Relaxed structures: In0.75Ga0.25As0.1875P0.8125/In0.5Al0.5As0.6875P0.3125 on In0.625Al0.375As(001)

Each layer is strained to the substrate's lattice, and an alloy is one quasirandom cell.

Bulk In0.75Ga0.25As0.1875P0.8125, strained in its (001) plane (3 As, 4 Ga, 12 In and 13 P atoms), relaxed in r2SCAN+rVV10:
32
Lattice="8.3835 0 0 0 8.3835 0 0 0 11.3644" pbc="T T T"
In 4.215 0.02 0.662
In 8.359 0.02 0.665
Ga 0.012 4.175 0.682
Ga 4.181 4.176 0.671
P 6.288 4.172 1.929
P 2.097 4.191 1.958
P 6.297 0.006 2.128
As 2.085 8.381 2.168
In 6.305 2.152 3.494
In 6.307 6.222 3.496
In 2.075 2.199 3.558
In 2.077 6.181 3.564
P 4.211 2.111 4.935
P 8.359 2.211 5.02
P 8.371 6.168 5.047
P 4.205 6.274 4.961
In 4.213 0.017 6.394
In 8.361 0.014 6.397
In 4.227 4.178 6.392
Ga 8.344 4.172 6.382
P 6.391 4.19 7.731
As 1.998 4.1 7.803
P 6.287 8.381 7.878
As 2.095 0.105 7.961
Ga 2.077 2.166 9.333
In 6.306 2.156 9.252
In 2.081 6.234 9.326
In 6.309 6.224 9.254
P 4.112 2.217 10.64
P 0.08 2.206 10.671
P 4.213 6.171 10.723
P 8.366 6.18 10.754

Bulk In0.5Al0.5As0.6875P0.3125, strained in its (001) plane (8 Al, 11 As, 8 In and 5 P atoms), relaxed in r2SCAN+rVV10:
32
Lattice="8.3835 0 0 0 8.3835 0 0 0 11.3385" pbc="T T T"
Al 4.161 4.23 0.74
In 0.044 4.27 0.71
In 0.038 8.301 0.724
In 4.162 8.348 0.75
As 6.188 4.321 2.126
As 2.209 4.205 2.246
As 6.293 8.264 2.243
As 2.097 8.374 2.363
Al 2.129 2.128 3.627
In 6.253 2.127 3.598
Al 6.208 6.263 3.637
Al 2.172 6.258 3.656
As 8.374 6.178 4.878
As 0.096 2.196 5
P 4.198 6.289 5
As 4.091 2.085 5.119
Al 4.207 4.269 6.339
Al 8.362 4.228 6.362
In 0.029 8.339 6.385
Al 4.168 8.294 6.386
P 6.281 4.212 7.574
As 2.095 4.32 7.676
P 6.177 8.366 7.675
P 2.211 8.259 7.781
In 2.136 2.089 9.105
In 6.241 2.126 9.071
Al 2.082 6.304 9.149
In 6.291 6.262 9.127
P 0.104 6.296 10.479
As 8.372 2.086 10.591
As 4.082 6.185 10.59
As 4.198 2.198 10.707

A superlattice of the two layers (12 Al, 22 As, 6 Ga, 30 In and 26 P atoms), relaxed in r2SCAN:
96
Lattice="8.3835 0 0 0 8.3835 0 0 0 34.0704" pbc="T T T"
In 8.358 8.354 0.63
Ga 0.017 4.221 0.7
Ga 4.181 4.246 0.675
In 4.219 8.317 0.687
P 6.286 4.215 1.937
P 2.102 4.229 1.973
P 6.313 8.364 2.126
As 2.071 8.361 2.165
In 2.081 2.2 3.534
In 6.304 2.153 3.466
In 6.314 6.231 3.535
In 2.074 6.192 3.601
P 4.215 2.112 4.921
P 8.36 2.214 4.998
P 4.206 6.277 4.985
P 8.374 6.171 5.076
In 4.213 0.027 6.4
In 8.363 0.027 6.397
In 4.227 4.17 6.399
Ga 8.344 4.164 6.383
P 6.397 4.185 7.734
As 1.993 4.095 7.809
P 6.291 8.382 7.877
As 2.094 0.107 7.965
Ga 2.07 2.163 9.34
In 6.314 2.151 9.251
In 2.073 6.234 9.331
In 6.318 6.224 9.255
P 4.116 2.221 10.62
P 0.076 2.194 10.685
P 4.217 6.166 10.713
P 8.364 6.189 10.779
In 4.221 0.026 11.992
Ga 4.186 4.167 12.024
In 8.355 0.024 12.082
Ga 0.007 4.167 12.052
P 2.102 4.174 13.304
P 6.282 4.156 13.301
As 2.13 0.013 13.532
P 6.255 0.021 13.513
In 6.263 6.216 14.844
In 2.113 2.207 14.937
In 6.269 2.157 14.907
In 2.116 6.172 14.881
P 8.382 6.25 16.283
P 8.377 2.123 16.358
P 4.198 2.223 16.421
P 4.189 6.155 16.366
Al 4.187 4.208 17.742
In 0.027 8.348 17.737
In 4.167 8.364 17.717
In 0.006 4.215 17.814
As 6.156 4.293 19.196
As 6.277 8.281 19.249
As 2.229 4.2 19.253
As 2.108 8.378 19.347
Al 2.141 2.126 20.632
Al 2.177 6.26 20.648
Al 6.199 6.273 20.643
In 6.234 2.109 20.651
As 8.375 6.183 21.872
As 0.105 2.194 22.006
P 4.191 6.296 22.009
As 4.074 2.082 22.155
Al 4.202 4.275 23.35
Al 8.364 4.231 23.36
In 0.034 8.338 23.387
Al 4.161 8.291 23.399
P 6.282 4.215 24.577
As 2.091 4.324 24.687
P 6.177 8.367 24.672
P 2.209 8.258 24.787
In 2.135 2.085 26.109
In 6.238 2.123 26.072
In 6.289 6.268 26.126
Al 2.081 6.312 26.152
P 0.103 6.313 27.473
As 8.37 2.071 27.592
As 4.079 6.194 27.591
As 4.197 2.189 27.714
In 0.053 4.274 29.008
Al 4.156 4.232 29.064
In 0.036 8.296 29.087
In 4.166 8.343 29.113
As 6.203 4.337 30.408
As 2.195 4.208 30.558
As 6.295 8.252 30.623
As 2.099 8.371 30.733
In 6.279 2.172 31.893
Al 2.112 2.154 31.96
Al 2.165 6.231 32.001
Al 6.221 6.213 31.983
As 8.379 6.156 33.249
As 0.084 2.221 33.341
P 4.199 6.177 33.311
As 4.115 2.192 33.38
